Relaxed point defects in Mg4Sb2O9 (P-3c1)

Each is one defect in a periodic cell, named by the atoms that it adds and removes. Nearby atoms may have rearranged, and its site needn't be the most stable one. Unless it was free, the lattice is the bulk crystal's, which may come from another functional.

One interstitial Sb atom (Mg32O72Sb17, charge +2, atomic moments summing to 0.9 μB), loosely relaxed in r2SCAN:
121
Lattice="10.3376 0 0 5.1688 8.9527 0 0 0 13.963" pbc="T T T"
Mg 10.357 2.947 0.197
Mg 7.704 7.433 0.194
Mg 12.944 7.434 0.196
O 6.181 1.673 1.041
O 3.264 0.099 1.191
O 8.565 0.125 1.179
O 0.985 1.441 1.197
O 8.564 2.893 1.194
O 3.408 2.952 1.176
O 6.054 4.505 1.179
O 11.118 4.54 1.204
O 3.592 5.883 1.199
O 8.765 5.971 1.193
O 11.186 7.156 1.182
O 5.896 7.319 1.184
Sb 10.29 8.722 1.872
Sb 7.888 4.491 2.014
Sb 12.83 4.544 2.039
Sb 5.161 8.927 1.99
Sb 5.201 2.852 2.344
Mg 7.859 1.413 2.621
Mg 5.156 6.042 2.648
Mg 2.479 1.4 2.668
Mg 10.334 5.945 2.655
O 6.608 0.063 3.514
O 9.642 1.274 3.477
O 7.139 3.127 3.52
O 1.87 3.216 3.483
O 9.27 4.474 3.509
O 7.016 5.684 3.468
O 12.144 5.784 3.508
O 9.571 7.637 3.49
O 14.714 7.686 3.475
O 6.618 8.873 3.483
O 4.029 4.574 3.577
O 4.234 1.353 3.735
Mg 10.345 2.955 4.393
Mg 7.738 7.438 4.398
Mg 12.896 7.501 4.397
Mg 5.071 2.971 4.874
Sb 7.778 4.465 5.017
Sb 12.868 4.522 5.032
Sb 5.159 8.934 4.977
Sb 10.308 8.937 4.978
O 11.11 1.568 5.767
O 8.744 2.998 5.797
O 11.111 4.348 5.776
O 8.516 6.061 5.778
O 13.666 6.089 5.807
O 6.136 7.467 5.768
O 11.312 7.488 5.773
O 8.566 8.782 5.815
O 13.743 8.832 5.78
O 5.891 1.535 5.904
O 3.48 3.106 5.944
O 6.035 4.347 5.853
Mg 2.561 1.465 6.766
Mg 7.745 1.472 6.763
Mg 5.155 5.975 6.764
Mg 10.324 5.978 6.75
Mg 10.326 2.968 7.237
Mg 7.742 7.456 7.233
Mg 12.913 7.46 7.233
Mg 5.161 2.965 7.45
O 9.506 4.608 8.149
O 1.739 0.116 8.168
O 6.924 0.108 8.179
O 4.155 1.432 8.216
O 9.342 1.439 8.167
O 1.788 2.876 8.183
O 6.997 2.88 8.202
O 4.335 4.611 8.209
O 6.763 5.932 8.159
O 11.918 5.919 8.153
O 9.567 7.346 8.168
O 4.395 7.364 8.168
Sb 7.764 4.488 8.963
Sb 12.894 4.467 8.97
Sb 10.338 8.917 8.977
Sb 15.497 8.941 8.981
Mg 2.567 1.462 9.59
Mg 7.767 1.485 9.587
Mg 5.153 5.975 9.583
Mg 10.337 5.955 9.58
O 5.915 1.246 10.439
O 3.303 3.181 10.435
O 8.522 3.209 10.434
O 6.291 4.495 10.424
O 13.636 5.75 10.447
O 0.736 1.264 10.463
O 11.427 4.463 10.463
O 8.503 5.769 10.459
O 11.077 7.643 10.47
O 5.897 7.654 10.461
O 8.857 8.917 10.46
O 14.015 8.944 10.469
Mg 5.177 2.978 11.095
Mg 10.346 2.965 11.326
Mg 12.915 7.447 11.332
Mg 7.741 7.451 11.331
Sb 7.785 4.479 11.893
Sb 12.914 4.467 11.903
Sb 5.159 8.935 11.913
Sb 10.328 8.924 11.913
O 6.816 2.974 12.613
O 4.352 1.563 12.679
O 4.367 4.387 12.656
O 9.603 1.571 12.756
O 11.966 3.014 12.772
O 9.508 4.325 12.762
O 6.988 6.014 12.772
O 12.174 6.03 12.764
O 9.35 7.499 12.793
O 14.498 7.502 12.758
O 6.895 8.778 12.752
O 12.056 8.819 12.792
Mg 7.804 1.499 13.646
Mg 2.552 1.423 13.673
Mg 5.213 2.99 13.68
Mg 10.35 5.929 13.676
Mg 5.148 5.989 13.659

O in place of one Mg atom (Mg31O73Sb16, charge +2, atomic moments summing to 1.7 μB), loosely relaxed in r2SCAN:
120
Lattice="10.3376 0 0 5.1688 8.9527 0 0 0 13.963" pbc="T T T"
Mg 5.158 2.954 0.181
Mg 10.359 2.98 0.234
Mg 7.765 7.467 0.234
Mg 12.925 7.473 0.216
O 3.369 2.876 1.138
O 3.435 0.124 1.183
O 8.599 0.133 1.174
O 1.006 1.444 1.186
O 6.187 1.485 1.209
O 8.557 2.901 1.237
O 5.937 4.594 1.178
O 11.185 4.608 1.197
O 3.593 5.946 1.161
O 5.961 7.359 1.205
O 11.111 7.383 1.177
O 8.774 5.876 1.263
Sb 7.669 4.449 1.921
Sb 2.631 4.468 1.922
Sb 5.189 0.021 1.996
Sb 5.178 8.951 2.001
Mg 2.588 1.455 2.576
Mg 7.806 1.467 2.622
Mg 5.185 5.997 2.574
Mg 10.428 6.026 2.556
O 2.033 3.199 3.441
O 4.175 4.474 3.445
O 6.655 0.002 3.486
O 9.596 1.197 3.498
O 4.441 1.282 3.475
O 7.168 3.223 3.518
O 7.163 5.704 3.477
O 12.245 5.739 3.461
O 4.427 7.614 3.48
O 9.613 7.669 3.48
O 6.657 8.948 3.509
O 9.564 4.6 3.875
Mg 5.215 2.941 4.348
Mg 7.771 7.485 4.376
Mg 12.91 7.465 4.364
O 10.374 3.679 4.503
Sb 2.723 4.476 4.852
Sb 15.464 8.919 4.918
Sb 10.335 8.946 4.955
Sb 7.7 4.483 5.068
O 11.094 4.332 5.645
O 5.919 1.585 5.775
O 3.572 3.024 5.769
O 5.926 4.361 5.763
O 13.655 6.042 5.781
O 8.468 6.079 5.826
O 6.131 7.491 5.762
O 11.303 7.484 5.779
O 8.588 8.828 5.784
O 13.736 8.803 5.785
O 11.101 1.452 6.017
O 8.608 3.064 5.996
Mg 7.696 1.43 6.773
Mg 2.67 1.513 6.761
Mg 5.135 5.989 6.766
Mg 10.249 6.069 6.809
Mg 5.156 2.998 7.242
Mg 7.7 7.475 7.22
Mg 12.885 7.452 7.225
Mg 10.249 2.957 7.297
O 1.671 0.169 8.108
O 1.792 2.922 8.121
O 11.885 5.896 8.105
O 6.884 0.118 8.173
O 9.291 1.434 8.191
O 4.16 1.467 8.182
O 6.957 2.906 8.186
O 4.307 4.613 8.161
O 9.484 4.632 8.179
O 6.737 5.931 8.167
O 4.368 7.367 8.171
O 9.516 7.392 8.188
Sb 5.139 0.008 9.003
Sb 7.731 4.491 9.005
Sb 12.896 4.484 8.98
Sb 15.441 8.944 9.012
Mg 2.555 1.511 9.595
Mg 7.72 1.498 9.613
Mg 5.144 5.961 9.591
Mg 10.311 5.971 9.61
O 3.304 3.199 10.447
O 13.63 5.768 10.444
O 5.896 7.677 10.448
O 3.66 0.007 10.464
O 8.828 0.003 10.481
O 5.885 1.28 10.468
O 11.052 1.281 10.452
O 8.479 3.2 10.468
O 6.257 4.482 10.474
O 11.422 4.477 10.454
O 8.472 5.764 10.475
O 11.054 7.672 10.466
Mg 5.153 2.984 11.333
Mg 12.903 7.46 11.349
Mg 10.324 2.987 11.352
Mg 7.738 7.461 11.354
Sb 10.329 0.007 11.949
Sb 7.747 4.476 11.943
Sb 12.911 4.476 11.925
Sb 10.324 8.946 11.948
O 4.326 4.347 12.74
O 4.399 1.578 12.754
O 9.572 1.589 12.769
O 6.768 3.027 12.779
O 11.927 3.027 12.754
O 9.493 4.345 12.776
O 6.997 6.047 12.795
O 12.16 6.055 12.759
O 9.339 7.491 12.768
O 14.513 7.505 12.756
O 6.912 8.816 12.759
O 12.076 8.821 12.763
Mg 2.579 1.485 13.688
Mg 7.753 1.478 13.7
Mg 5.154 5.977 13.672
Mg 10.353 5.962 13.681

O in place of one Mg atom (Mg31O73Sb16, charge -2), loosely relaxed in r2SCAN:
120
Lattice="10.3376 0 0 5.1688 8.9527 0 0 0 13.963" pbc="T T T"
Mg 5.171 2.961 0.227
Mg 12.926 7.445 0.243
Mg 7.757 7.455 0.25
Mg 10.355 3 0.326
O 3.381 2.869 1.144
O 11.305 4.644 1.07
O 3.435 0.111 1.186
O 8.586 0.119 1.161
O 0.995 1.42 1.177
O 6.162 1.438 1.196
O 8.492 2.918 1.206
O 5.969 4.6 1.158
O 3.598 5.928 1.163
O 8.738 5.901 1.165
O 5.939 7.374 1.184
O 11.106 7.359 1.183
Sb 2.658 4.452 2.019
Sb 7.69 4.495 2.01
Sb 10.349 8.931 2.023
Sb 15.492 8.943 2.041
Mg 2.574 1.474 2.607
Mg 7.777 1.506 2.646
Mg 10.435 5.879 2.612
Mg 5.15 5.99 2.616
O 9.557 1.176 3.464
O 4.437 1.258 3.485
O 2.066 3.176 3.456
O 6.992 3.186 3.505
O 10.318 3.932 3.454
O 4.137 4.508 3.477
O 9.053 4.714 3.524
O 6.948 5.755 3.497
O 12.267 5.79 3.466
O 4.451 7.635 3.496
O 9.613 7.644 3.489
O 6.673 8.946 3.489
O 11.827 8.938 3.494
Mg 5.117 2.996 4.375
Mg 7.727 7.434 4.379
Mg 12.975 7.447 4.389
Sb 10.34 0.09 4.96
Sb 7.718 4.434 5.036
Sb 12.833 4.44 4.96
Sb 10.338 8.94 4.963
O 5.91 1.572 5.796
O 3.562 3.024 5.798
O 5.95 4.347 5.809
O 13.666 6.032 5.785
O 8.47 6.053 5.824
O 6.13 7.527 5.784
O 11.321 7.505 5.805
O 8.595 8.806 5.794
O 13.752 8.818 5.796
O 11.144 1.486 5.949
O 8.6 3.04 5.95
O 11.284 4.456 6.038
Mg 2.6 1.486 6.749
Mg 5.131 5.988 6.695
Mg 7.725 1.464 6.756
Mg 10.315 5.994 6.766
Mg 10.33 2.987 7.028
Mg 5.14 3 7.215
Mg 12.923 7.441 7.207
Mg 7.716 7.456 7.211
O 1.779 0.098 8.239
O 6.912 0.117 8.186
O 4.178 1.454 8.189
O 9.329 1.46 8.198
O 1.806 2.87 8.214
O 6.93 2.877 8.237
O 4.313 4.613 8.185
O 9.504 4.607 8.203
O 6.747 5.916 8.183
O 4.401 7.374 8.183
O 9.546 7.373 8.193
O 11.928 5.994 8.264
Sb 10.335 0.012 8.986
Sb 7.747 4.464 8.985
Sb 12.889 4.476 8.981
Sb 10.329 8.949 8.997
Mg 2.574 1.498 9.6
Mg 7.752 1.491 9.597
Mg 5.155 5.964 9.576
Mg 10.325 5.961 9.605
O 3.684 0.002 10.483
O 8.848 -0.001 10.479
O 5.905 1.277 10.478
O 11.069 1.282 10.486
O 3.321 3.192 10.476
O 8.488 3.193 10.488
O 6.271 4.481 10.484
O 11.429 4.471 10.488
O 3.324 5.748 10.476
O 8.484 5.757 10.483
O 5.895 7.667 10.478
O 11.066 7.671 10.48
Mg 5.163 2.986 11.345
Mg 12.923 7.452 11.343
Mg 10.335 2.98 11.379
Mg 7.741 7.459 11.353
Sb 10.333 0.001 11.95
Sb 2.582 4.473 11.948
Sb 7.75 4.475 11.955
Sb 10.337 8.946 11.952
O 12.157 6.075 12.732
O 4.403 1.576 12.762
O 9.572 1.58 12.776
O 6.766 3.012 12.767
O 11.936 3.008 12.753
O 4.341 4.344 12.755
O 9.502 4.342 12.773
O 6.982 6.057 12.771
O 9.349 7.491 12.765
O 14.517 7.495 12.759
O 6.924 8.818 12.757
O 12.089 8.823 12.765
Mg 2.579 1.488 13.731
Mg 7.763 1.483 13.745
Mg 5.159 5.97 13.726
Mg 10.352 5.962 13.722

O in place of one Mg atom (Mg31O73Sb16, charge +3, atomic moments summing to 0.8 μB), loosely relaxed in r2SCAN:
120
Lattice="10.3376 0 0 5.1688 8.9527 0 0 0 13.963" pbc="T T T"
Mg 5.129 2.957 0.189
Mg 10.356 2.987 0.226
Mg 7.756 7.48 0.227
Mg 12.92 7.485 0.215
O 3.424 0.132 1.185
O 8.592 0.148 1.185
O 0.992 1.454 1.191
O 6.175 1.501 1.214
O 3.339 2.887 1.18
O 8.548 2.909 1.245
O 5.892 4.596 1.19
O 11.17 4.614 1.207
O 3.567 5.959 1.185
O 5.953 7.359 1.211
O 11.1 7.403 1.158
O 8.758 5.884 1.255
Sb 7.638 4.46 1.882
Sb 0.008 0.002 1.992
Sb 5.178 0.031 1.992
Sb 2.608 4.487 1.961
Mg 10.426 6.055 2.513
Mg 2.575 1.465 2.572
Mg 7.79 1.463 2.617
Mg 5.141 6.002 2.579
O 1.48 0.006 3.505
O 6.652 0.001 3.482
O 9.591 1.218 3.517
O 4.423 1.273 3.479
O 1.952 3.193 3.494
O 7.162 3.232 3.531
O 4.097 4.467 3.465
O 7.146 5.709 3.456
O 12.183 5.73 3.499
O 4.42 7.645 3.479
O 9.615 7.66 3.471
O 9.595 4.404 3.716
O 10.259 3.476 4.274
Mg 7.782 7.498 4.34
Mg 5.15 2.934 4.354
Mg 12.907 7.458 4.369
Sb 2.644 4.476 4.935
Sb 5.149 8.907 4.934
Sb 10.345 8.941 4.948
Sb 7.615 4.513 5.046
O 8.54 6.037 5.737
O 6.16 7.452 5.738
O 5.928 1.584 5.768
O 3.574 3.01 5.771
O 5.879 4.365 5.766
O 13.672 6.054 5.779
O 11.321 7.495 5.784
O 8.598 8.809 5.78
O 13.755 8.798 5.787
O 11.238 4.357 5.928
O 8.578 3.086 6.021
O 11.123 1.411 6.055
Mg 7.701 1.372 6.772
Mg 2.694 1.504 6.766
Mg 5.123 6.002 6.774
Mg 10.297 6.041 6.793
Mg 5.143 2.996 7.225
Mg 12.904 7.445 7.225
Mg 7.724 7.476 7.196
Mg 10.326 2.974 7.319
O 1.66 0.17 8.069
O 7.015 2.943 8.095
O 6.762 5.933 8.137
O 11.915 5.895 8.125
O 6.898 0.119 8.179
O 4.178 1.459 8.176
O 9.297 1.454 8.184
O 1.833 2.9 8.171
O 4.331 4.613 8.169
O 9.501 4.63 8.177
O 4.379 7.37 8.171
O 9.536 7.381 8.176
Sb 10.276 0.002 9.001
Sb 2.588 4.477 9.003
Sb 7.763 4.525 9.008
Sb 10.319 8.951 9.007
Mg 2.573 1.523 9.618
Mg 7.74 1.492 9.62
Mg 5.154 5.976 9.593
Mg 10.332 5.972 9.619
O 11.06 1.282 10.447
O 6.271 4.477 10.447
O 5.907 7.688 10.442
O 3.667 0.007 10.457
O 8.842 0.005 10.482
O 5.896 1.293 10.457
O 3.322 3.206 10.472
O 8.479 3.21 10.455
O 11.436 4.479 10.462
O 8.483 5.773 10.482
O 13.646 5.769 10.454
O 11.063 7.674 10.466
Mg 5.16 2.989 11.346
Mg 10.331 2.99 11.352
Mg 7.741 7.471 11.358
Mg 12.911 7.465 11.351
Sb 5.157 0.002 11.946
Sb 12.914 4.481 11.945
Sb 10.33 0.014 11.955
Sb 7.749 4.478 11.953
O 4.395 1.582 12.758
O 9.569 1.596 12.763
O 6.764 3.037 12.784
O 11.926 3.032 12.763
O 9.493 4.348 12.776
O 4.328 4.352 12.756
O 6.989 6.046 12.793
O 12.162 6.065 12.76
O 9.337 7.502 12.764
O 14.512 7.513 12.758
O 6.911 8.821 12.758
O 12.076 8.832 12.76
Mg 2.57 1.488 13.69
Mg 7.749 1.485 13.696
Mg 5.14 5.986 13.673
Mg 10.352 5.973 13.663

O in place of one Mg atom (Mg31O73Sb16, charge +1, atomic moments summing to 0.9 μB), loosely relaxed in r2SCAN:
120
Lattice="10.3376 0 0 5.1688 8.9527 0 0 0 13.963" pbc="T T T"
Mg 5.154 2.953 0.182
Mg 10.359 2.972 0.241
Mg 7.758 7.47 0.238
Mg 12.927 7.476 0.217
O 3.366 2.882 1.136
O 3.436 0.126 1.177
O 8.593 0.129 1.165
O 1.001 1.436 1.177
O 6.182 1.484 1.203
O 8.547 2.907 1.226
O 5.93 4.596 1.175
O 11.182 4.613 1.193
O 3.591 5.948 1.158
O 5.953 7.362 1.2
O 11.107 7.383 1.173
O 8.771 5.876 1.262
Sb 2.628 4.473 1.928
Sb 7.661 4.451 1.919
Sb 5.184 0.021 1.996
Sb 15.504 8.952 2.029
Mg 2.577 1.462 2.579
Mg 7.805 1.465 2.619
Mg 5.179 6.017 2.588
Mg 10.43 6.03 2.562
O 2.027 3.212 3.429
O 4.174 4.478 3.448
O 1.5 0.008 3.49
O 6.649 0 3.483
O 9.58 1.214 3.464
O 4.441 1.285 3.472
O 7.155 3.229 3.511
O 7.155 5.711 3.47
O 12.25 5.753 3.46
O 4.45 7.637 3.491
O 9.606 7.672 3.48
O 9.541 4.607 3.856
Mg 5.206 2.943 4.352
Mg 7.744 7.501 4.387
Mg 12.955 7.486 4.37
O 10.351 3.683 4.506
Sb 2.708 4.47 4.852
Sb 10.337 0.092 4.963
Sb 10.335 8.943 4.96
Sb 7.693 4.498 5.058
O 11.076 4.372 5.633
O 5.921 1.585 5.773
O 3.561 3.022 5.772
O 5.922 4.363 5.761
O 13.649 6.033 5.785
O 8.462 6.083 5.828
O 6.133 7.52 5.765
O 11.309 7.485 5.781
O 8.593 8.822 5.79
O 13.741 8.816 5.782
O 11.103 1.539 5.933
O 8.582 3.069 5.988
Mg 5.14 6.011 6.747
Mg 7.703 1.423 6.773
Mg 2.57 1.481 6.75
Mg 10.248 6.066 6.805
Mg 10.275 2.894 7.22
Mg 5.137 2.986 7.236
Mg 7.694 7.487 7.239
Mg 12.9 7.458 7.22
O 1.788 2.914 8.135
O 11.891 5.895 8.107
O 1.743 0.121 8.217
O 6.884 0.112 8.174
O 9.294 1.429 8.206
O 4.155 1.456 8.176
O 6.952 2.894 8.188
O 4.311 4.61 8.163
O 9.495 4.604 8.168
O 6.742 5.915 8.165
O 4.38 7.363 8.177
O 9.527 7.378 8.195
Sb 5.138 0.004 9.002
Sb 7.742 4.475 8.996
Sb 12.895 4.473 8.976
Sb 15.484 8.942 9.003
Mg 2.557 1.487 9.592
Mg 7.737 1.48 9.608
Mg 5.148 5.96 9.586
Mg 10.316 5.962 9.601
O 13.632 5.759 10.445
O 3.674 0 10.481
O 5.894 1.276 10.469
O 11.059 1.279 10.476
O 3.306 3.191 10.451
O 8.48 3.194 10.472
O 6.262 4.475 10.474
O 11.424 4.474 10.458
O 8.477 5.756 10.473
O 5.889 7.66 10.476
O 11.06 7.664 10.468
O 14.011 8.946 10.482
Mg 5.155 2.978 11.332
Mg 12.911 7.458 11.346
Mg 10.327 2.979 11.354
Mg 7.736 7.458 11.353
Sb 10.328 0 11.95
Sb 7.748 4.47 11.942
Sb 12.913 4.472 11.925
Sb 10.325 8.942 11.948
O 4.33 4.347 12.741
O 4.398 1.575 12.757
O 9.57 1.586 12.769
O 6.767 3.022 12.78
O 11.928 3.027 12.759
O 9.495 4.342 12.774
O 6.999 6.042 12.797
O 12.16 6.052 12.759
O 9.34 7.486 12.772
O 14.507 7.499 12.76
O 6.915 8.811 12.761
O 12.076 8.819 12.763
Mg 2.572 1.481 13.694
Mg 7.758 1.471 13.705
Mg 5.154 5.984 13.68
Mg 10.352 5.959 13.684

O in place of one Mg atom (Mg31O73Sb16, charge -1, atomic moments summing to 0.9 μB), loosely relaxed in r2SCAN:
120
Lattice="10.3376 0 0 5.1688 8.9527 0 0 0 13.963" pbc="T T T"
Mg 5.153 2.975 0.222
Mg 7.754 7.47 0.241
Mg 12.923 7.462 0.235
Mg 10.355 2.991 0.292
O 3.421 0.133 1.19
O 8.584 0.124 1.164
O 0.982 1.427 1.192
O 6.162 1.47 1.199
O 3.355 2.896 1.164
O 8.502 2.912 1.19
O 5.961 4.606 1.183
O 11.215 4.64 1.178
O 3.579 5.939 1.183
O 8.744 5.918 1.196
O 5.945 7.359 1.197
O 11.094 7.4 1.167
Sb 5.168 0.02 2.016
Sb 2.63 4.477 2.039
Sb 7.697 4.481 1.97
Sb 15.491 8.929 2.034
Mg 10.403 6.025 2.55
Mg 2.562 1.49 2.615
Mg 7.765 1.487 2.621
Mg 5.179 5.979 2.627
O 1.489 0.002 3.491
O 9.531 1.156 3.47
O 4.435 1.285 3.486
O 2.002 3.2 3.474
O 7.057 3.21 3.496
O 10.104 3.375 3.493
O 4.113 4.518 3.496
O 9.276 4.536 3.501
O 7.091 5.731 3.486
O 12.175 5.764 3.489
O 4.452 7.623 3.498
O 9.594 7.67 3.481
O 11.816 8.943 3.485
Mg 5.14 3.005 4.38
Mg 12.959 7.446 4.387
Mg 7.74 7.469 4.389
Sb 5.175 0.001 4.966
Sb 10.34 0.07 4.977
Sb 12.86 4.449 4.981
Sb 7.737 4.438 5.052
O 5.922 1.588 5.785
O 3.572 3.023 5.798
O 5.96 4.362 5.786
O 13.67 6.042 5.786
O 8.512 6.056 5.785
O 6.147 7.508 5.773
O 11.326 7.515 5.796
O 8.6 8.812 5.793
O 13.752 8.816 5.798
O 11.145 1.486 5.936
O 8.612 3.035 5.943
O 11.231 4.448 5.945
Mg 5.141 5.991 6.712
Mg 2.598 1.484 6.756
Mg 7.73 1.465 6.765
Mg 10.337 5.996 6.767
Mg 10.338 2.987 7.04
Mg 5.148 2.998 7.226
Mg 7.728 7.46 7.22
Mg 12.928 7.453 7.216
O 1.781 0.104 8.232
O 6.913 0.121 8.186
O 4.18 1.454 8.184
O 9.334 1.465 8.194
O 1.812 2.886 8.197
O 6.937 2.883 8.229
O 4.319 4.617 8.182
O 9.504 4.612 8.192
O 6.759 5.915 8.17
O 11.932 5.98 8.239
O 4.408 7.379 8.181
O 9.556 7.374 8.185
Sb 5.161 0 8.998
Sb 10.338 0.018 8.986
Sb 7.753 4.464 8.991
Sb 12.899 4.479 8.988
Mg 2.577 1.499 9.597
Mg 7.752 1.494 9.597
Mg 5.162 5.971 9.578
Mg 10.328 5.964 9.6
O 3.686 0.005 10.483
O 8.851 0.003 10.479
O 5.906 1.279 10.48
O 11.074 1.286 10.487
O 3.322 3.194 10.479
O 8.49 3.195 10.489
O 6.269 4.486 10.482
O 11.433 4.477 10.49
O 3.324 5.755 10.477
O 8.487 5.764 10.482
O 5.898 7.672 10.479
O 11.066 7.672 10.482
Mg 5.167 2.989 11.345
Mg 12.921 7.459 11.345
Mg 10.335 2.985 11.371
Mg 7.742 7.464 11.352
Sb 10.333 0.002 11.947
Sb 2.586 4.477 11.944
Sb 7.748 4.479 11.945
Sb 5.163 0.001 11.952
O 4.398 1.581 12.77
O 9.575 1.586 12.775
O 6.761 3.026 12.773
O 11.932 3.03 12.774
O 9.497 4.348 12.779
O 4.338 4.351 12.765
O 6.989 6.055 12.784
O 12.16 6.066 12.758
O 9.345 7.497 12.77
O 14.515 7.502 12.766
O 6.919 8.822 12.767
O 12.085 8.828 12.767
Mg 2.573 1.495 13.729
Mg 7.758 1.489 13.722
Mg 5.156 5.979 13.722
Mg 10.348 5.964 13.703

O in place of one Sb atom (Mg32O73Sb15, charge +1, atomic moments summing to 1.7 μB), loosely relaxed in r2SCAN:
120
Lattice="10.3376 0 0 5.1688 8.9527 0 0 0 13.963" pbc="T T T"
Mg 5.162 2.987 0.248
Mg 10.28 3.007 0.196
Mg 12.898 7.413 0.217
Mg 7.886 7.491 0.164
O 1.004 1.161 1.141
O 3.456 0.133 1.188
O 8.219 0.132 1.179
O 6.149 1.468 1.203
O 3.289 2.85 1.186
O 8.518 2.907 1.193
O 11.17 4.575 1.188
O 5.995 4.716 1.183
O 3.605 5.932 1.191
O 8.739 5.94 1.183
O 11.086 7.348 1.19
O 6.058 7.793 1.201
O 0.27 0.027 1.4
Sb 2.588 4.471 2.003
Sb 7.751 4.493 2.007
Sb 10.364 8.941 2.026
Mg 7.811 1.483 2.617
Mg 5.134 6.015 2.649
Mg 10.337 5.967 2.611
Mg 2.603 1.44 2.653
O 6.654 0.002 3.503
O 4.439 1.277 3.495
O 1.839 3.18 3.47
O 7.009 3.206 3.469
O 4.064 4.46 3.472
O 9.228 4.483 3.489
O 12.192 5.748 3.479
O 7.01 5.783 3.469
O 9.605 7.668 3.499
O 1.584 0.085 3.735
O 9.502 1.326 3.709
O 4.471 7.575 3.696
Mg 5.174 2.976 4.375
Mg 10.37 3.016 4.424
Mg 7.772 7.429 4.428
Mg 12.905 7.475 4.405
Sb 5.177 -0.001 4.973
Sb 2.592 4.47 4.962
Sb 7.75 4.474 4.959
Sb 5.182 8.942 4.986
O 5.937 1.583 5.789
O 11.097 1.58 5.845
O 3.576 3.018 5.777
O 8.74 3.017 5.777
O 6.001 4.344 5.775
O 11.184 4.35 5.788
O 8.519 6.039 5.792
O 13.694 6.052 5.779
O 6.168 7.494 5.847
O 11.325 7.496 5.793
O 8.595 8.819 5.801
O 13.766 8.819 5.832
Mg 2.583 1.491 6.749
Mg 7.756 1.482 6.748
Mg 10.341 5.963 6.741
Mg 5.176 5.964 6.75
Mg 5.172 2.978 7.221
Mg 10.349 2.965 7.25
Mg 12.927 7.465 7.24
Mg 7.739 7.446 7.251
O 1.756 0.12 8.2
O 6.921 0.126 8.173
O 4.18 1.446 8.165
O 9.345 1.45 8.202
O 1.829 2.889 8.183
O 6.992 2.888 8.171
O 4.338 4.597 8.173
O 9.506 4.591 8.176
O 6.764 5.912 8.188
O 11.939 5.917 8.175
O 4.399 7.357 8.198
O 9.57 7.359 8.167
Sb 2.59 4.469 8.997
Sb 7.754 4.462 8.997
Sb 5.167 8.944 8.998
Sb 10.337 8.944 8.976
Mg 2.583 1.482 9.585
Mg 7.751 1.48 9.589
Mg 5.168 5.958 9.588
Mg 10.338 5.958 9.58
O 11.085 7.657 10.448
O 0.738 1.272 10.483
O 5.91 1.275 10.456
O 3.319 3.174 10.477
O 8.48 3.184 10.484
O 6.269 4.474 10.485
O 11.432 4.46 10.476
O 3.326 5.738 10.483
O 8.494 5.749 10.474
O 5.903 7.659 10.483
O 8.863 8.943 10.461
O 14.03 8.943 10.491
Mg 5.171 2.97 11.345
Mg 10.321 2.965 11.339
Mg 12.928 7.444 11.342
Mg 7.754 7.457 11.316
Sb 12.897 4.443 11.934
Sb 7.749 4.484 11.947
Sb 5.177 8.945 11.95
Sb 10.354 8.934 11.912
O 9.371 7.482 12.737
O 12.091 8.801 12.734
O 4.445 1.562 12.755
O 9.579 1.559 12.804
O 6.753 3.049 12.786
O 11.92 2.987 12.782
O 4.303 4.296 12.77
O 9.501 4.342 12.764
O 12.169 6.032 12.773
O 6.985 6.073 12.781
O 14.546 7.499 12.813
O 6.945 8.821 12.75
Mg 2.669 1.472 13.645
Mg 5.129 5.888 13.621
Mg 7.713 1.494 13.681
Mg 10.349 5.954 13.711
